Relaxed structures from a DFT study of anatase TiO2; (001) film at -3% biaxial strain

They can include metastable forms, forms that only their symmetry keeps from distorting, and reference structures, such as a clean host or a free molecule. Many lattices were held, and may come from another functional. Learned potentials proposed many of the starting structures, and made any amorphous part.

A crystal, started in the anatase structure (TiO2), relaxed in PBEsol while clamped as a (001) film:
{"group": "I4_1/amd", "origin": 2, "cell": {"a": 3.657, "c": 10.039}, "sites": [["O", "8e", 0, 0.25, 0.1737], ["Ti", "4b", 0, 0.25, 0.375]]}

A crystal, started in the anatase structure (TiO2), relaxed in r2SCAN+rVV10 while clamped as a (001) film:
{"group": "I4_1/amd", "origin": 2, "cell": {"a": 3.662, "c": 9.999}, "sites": [["O", "8e", 0, 0.25, 0.173], ["Ti", "4b", 0, 0.25, 0.375]]}

A crystal, started in the anatase structure (TiO2), relaxed in LDA while clamped as a (001) film:
{"group": "I4_1/amd", "origin": 2, "cell": {"a": 3.63, "c": 9.952}, "sites": [["O", "8e", 0, 0.25, 0.1736], ["Ti", "4b", 0, 0.25, 0.375]]}
